Relaxed surfaces of NaSnGaP2 (R3m)

Miller indices refer to the conventional cell with roughly a = 3.9 Å, c = 27.1 Å. A slab's termination, or an adsorbate's site, needn't be the most stable one. Unless it was free, the lattice is the bulk crystal's, which may come from another functional.

A (0001) slab (2 Ga, 2 Na, 4 P and 2 Sn atoms), relaxed in r2SCAN+rVV10 with the first 4 atoms held:
10
Lattice="3.8571 0 0 -1.9286 3.3404 0 0 0 30.2334" pbc="T T F"
P 1.929 1.113 12.516
Sn 0 0 13.779
Na 0 2.227 16.454
P 1.929 1.113 18.359
Na 0 0 7.465
P 0 2.227 9.3
Ga 1.929 1.113 10.16
Ga 0 0 19.203
P 0 0 21.549
Sn 0 2.227 22.846

A (11-20) slab (6 Ga, 6 Na, 12 P and 6 Sn atoms), relaxed in r2SCAN+rVV10:
30
Lattice="6.6807 0 0 2.2269 9.0442 0 0 0 24.4628" pbc="T T F"
P 4.379 5.171 7.126
Na 0.123 0.041 7.362
P 2.215 1.931 7.353
Sn 6.55 6.357 7.579
Ga 4.147 2.989 7.891
Na 3.328 0.098 9.272
P 5.619 1.891 9.325
Ga 1.193 2.667 9.31
P 7.846 5.046 9.322
Sn 3.401 6.343 9.253
P 4.493 5.076 11.234
P 2.263 1.866 11.285
Ga 4.486 2.693 11.289
Sn 6.715 6.354 11.283
Na 2.262 9.009 11.267
P 5.603 1.866 13.178
Ga 1.146 2.693 13.173
P 7.833 5.076 13.228
Sn 3.375 6.354 13.18
Na 5.603 9.009 13.196
P 2.279 1.891 15.137
P 4.505 5.046 15.141
Na 6.668 0.098 15.191
Ga 4.533 2.667 15.152
Sn 6.741 6.343 15.21
Ga 0.806 2.989 16.572
Sn 3.209 6.357 16.884
Na 3.463 0.041 17.101
P 5.555 1.931 17.11
P 7.719 5.171 17.336

A (0001) slab (4 Ga, 4 Na, 8 P and 4 Sn atoms), relaxed in r2SCAN+rVV10 with the first 10 atoms held:
20
Lattice="3.8571 0 0 0 6.6807 0 0 0 32.9084" pbc="T T F"
P 1.929 1.113 12.516
P 0 4.454 12.516
Sn 0 0 13.779
Sn 1.929 3.34 13.779
Na 0 2.227 16.454
Na 1.929 5.567 16.454
P 1.929 1.113 18.359
P 0 4.454 18.359
Ga 0 0 19.187
Ga 1.929 3.34 19.187
Na 0 6.656 7.659
P 0 2.22 9.291
P 1.929 5.572 9.345
Ga 1.929 1.146 10.141
Ga 0 4.417 10.1
P 1.929 3.361 21.6
P 0 6.65 21.558
Sn 0 2.201 22.786
Sn 1.929 5.582 22.876
Na 1.929 1.161 25.102

A (01-12) slab (10 Ga, 10 Na, 20 P and 10 Sn atoms), relaxed in r2SCAN+rVV10 with the first 24 atoms held:
50
Lattice="7.7143 0 0 0 9.3143 0 0 0 31.0375" pbc="T T F"
P 0 0.795 12.19
P 3.857 0.795 12.19
Sn 1.929 5.396 12.176
Sn 5.786 5.396 12.176
Ga 1.929 1.333 13.469
Ga 5.786 1.333 13.469
Na 0 7.727 13.897
Na 3.857 7.727 13.897
P 1.929 3.637 14.037
P 5.786 3.637 14.037
Sn 0 4.597 15.42
Sn 3.857 4.597 15.42
P 1.929 9.31 15.434
P 5.786 9.31 15.434
Ga 0 0.534 16.713
Ga 3.857 0.534 16.713
Na 1.929 6.929 17.14
Na 5.786 6.929 17.14
P 0 2.838 17.28
P 3.857 2.838 17.28
Sn 1.929 3.799 18.663
Sn 5.786 3.799 18.663
P 0 8.512 18.677
P 3.857 8.512 18.677
Na 0 1.922 6.783
P 1.918 3.808 7.705
P 5.796 3.808 7.705
Sn 3.857 5.448 8.361
Sn 0 5.469 8.43
P 1.918 1.989 8.997
P 5.796 1.988 8.997
Ga 3.857 2.254 10.345
Ga 0 2.274 10.369
Na 1.923 8.591 10.361
Na 5.791 8.592 10.36
P 0 4.546 10.819
P 3.857 4.543 10.782
Ga 1.929 9.144 19.896
Ga 5.786 9.097 19.872
Na 0.085 6.151 20.311
Na 3.772 6.151 20.311
P 5.786 2.036 20.549
P 1.928 2.101 20.598
P 1.928 7.832 21.987
P 5.786 7.809 22.02
Sn 3.886 2.506 22.246
Sn 7.686 2.506 22.246
Ga 0.01 9.126 22.436
Ga 3.847 9.126 22.435
Na 5.785 5.047 23.128

A (10-11) slab (10 Ga, 10 Na, 20 P and 10 Sn atoms), relaxed in r2SCAN+rVV10 with the first 24 atoms held:
50
Lattice="7.7143 0 0 -1.9286 9.1125 0 0 0 31.3967" pbc="T T F"
P 0 2.445 12.376
P 3.857 2.445 12.376
P 1.929 5.758 13.09
P 5.786 5.758 13.09
Ga 1.929 3.403 13.38
Ga 5.786 3.403 13.38
Sn 0 7.148 14.041
Sn 3.857 7.148 14.041
Na 0 0.827 14.819
Na 3.857 0.827 14.819
P 1.929 2.853 15.691
P 5.786 2.853 15.691
P 0 6.166 16.405
P 3.857 6.166 16.405
Ga 0 3.811 16.695
Ga 3.857 3.811 16.695
Sn 1.929 7.556 17.356
Sn 5.786 7.556 17.356
Na 1.929 1.235 18.134
Na 5.786 1.235 18.134
P 0 3.261 19.007
P 3.857 3.261 19.007
P 1.929 6.574 19.721
P 5.786 6.574 19.721
Sn 1.937 4.521 7.695
Na -0.014 0.222 8.397
Na 3.871 0.167 8.493
P 5.781 2.067 8.994
P 1.933 2.217 8.957
P 0.068 5.307 9.564
P 3.786 5.333 9.578
Ga -0.081 2.993 10.087
Ga 3.939 3.009 10.091
Sn 5.8 6.661 10.532
Sn 1.911 6.675 10.7
Na 1.931 0.472 11.53
Na 5.782 0.465 11.474
Ga 1.924 4.232 19.944
Ga 5.79 4.215 19.966
Sn -0.006 7.942 20.753
Sn 3.865 7.926 20.77
Na 3.86 1.745 21.449
Na -0.012 1.59 21.58
P 1.907 3.713 22.309
P 5.797 3.715 22.311
Ga 3.837 4.937 22.722
Ga 0.007 4.98 22.71
P -0.223 7.167 23.248
P 4.085 7.123 23.259
Sn 1.944 8.433 23.429

A (0001) slab (8 Ga, 8 Na, 16 P and 8 Sn atoms), relaxed in r2SCAN+rVV10 with the first 20 atoms held:
40
Lattice="7.7143 0 0 -3.8571 6.6807 0 0 0 32.9084" pbc="T T F"
P 1.929 1.113 12.516
P 5.786 1.113 12.516
P 0 4.454 12.516
P 3.857 4.454 12.516
Sn 0 0 13.779
Sn 3.857 0 13.779
Sn -1.929 3.34 13.779
Sn 1.929 3.34 13.779
Na 0 2.227 16.454
Na 3.857 2.227 16.454
Na -1.929 5.567 16.454
Na 1.929 5.567 16.454
P 1.929 1.113 18.359
P 5.786 1.113 18.359
P 0 4.454 18.359
P 3.857 4.454 18.359
Ga 0 0 19.187
Ga 3.857 0 19.187
Ga -1.929 3.34 19.187
Ga 1.929 3.34 19.187
Na 3.858 -0.001 7.635
Na 7.713 -0.001 7.635
Na 1.929 3.341 7.635
P 0.005 2.224 9.306
P 3.852 2.224 9.306
P -1.929 5.573 9.306
P 1.929 5.567 9.338
Ga 5.786 1.146 10.148
Ga -0.029 4.437 10.148
Ga 3.886 4.437 10.148
Ga 1.929 1.113 10.179
P 1.929 3.365 21.529
P 0.021 6.668 21.529
P 3.836 6.668 21.529
P -1.929 3.34 21.574
Sn 0.016 2.217 22.802
Sn 3.841 2.217 22.802
Sn -1.929 5.586 22.802
Sn 1.929 5.567 22.891
Na 1.929 1.113 25.047
